Relaxed point defects in Hf3SiC (Cmcm)

Each is one defect in a periodic cell, named by the atoms that it adds and removes. Nearby atoms may have rearranged, and its site needn't be the most stable one. Unless it was free, the lattice is the bulk crystal's, which may come from another functional.

Pd in place of one Si atom (C12Hf36PdSi11), relaxed in r2SCAN:
60
Lattice="-10.2791 0 0 5.1395 5.5206 8.6725 0 22.0825 17.345" pbc="T T T"
C -6.848 0.002 0.001
C -3.431 0.002 0.001
Si -5.14 2.748 2.168
Si -8.559 2.756 2.168
Si -1.72 2.756 2.168
Hf 0 4.04 3.904
Hf -6.849 4.062 3.897
Hf -3.43 4.062 3.897
C -8.569 5.517 4.343
C -1.71 5.517 4.343
Hf -5.14 4.92 6.494
Hf -1.712 4.876 6.514
Hf 1.712 4.876 6.514
Hf -6.858 6.99 8.223
Hf -3.421 6.99 8.223
Hf 0 6.976 8.235
C -5.14 5.537 8.659
C 0 11.049 8.68
Hf -5.14 9.561 9.105
Hf -1.71 9.583 9.112
Hf 1.71 9.583 9.112
Hf -6.802 11.625 10.841
Hf -3.477 11.625 10.841
Hf 0 11.674 10.841
Si -8.533 13.765 10.841
Si -1.746 13.765 10.841
Hf -6.837 15.127 12.57
Hf -3.442 15.127 12.57
Hf 0 15.106 12.553
C 0 11.049 13.001
C -5.14 16.579 13.023
Hf -5.14 12.458 13.505
Hf -1.729 12.489 13.452
Hf 1.729 12.489 13.452
Si -3.435 13.832 15.18
Si 0 13.807 15.163
Si 3.435 13.832 15.18
Hf -1.712 15.917 15.167
Hf 1.712 15.917 15.167
Hf -5.14 15.961 15.187
Si -5.14 19.328 15.19
Hf 0 17.979 16.848
Hf -6.868 18.01 16.902
Hf -3.411 18.01 16.902
C -1.71 16.558 17.338
C 1.71 16.558 17.338
Hf -5.14 20.626 17.801
Hf -1.698 20.648 17.784
Hf 1.698 20.648 17.784
Pd 0 19.348 19.513
Hf -6.861 22.712 19.513
Hf -3.418 22.712 19.513
Hf 0 22.731 19.513
C -3.431 22.084 21.68
C 3.431 22.084 21.68
Hf -5.14 23.538 22.119
Hf -1.719 23.552 22.131
Hf 1.719 23.552 22.131
Si -3.435 24.874 23.846
Si 3.435 24.874 23.846
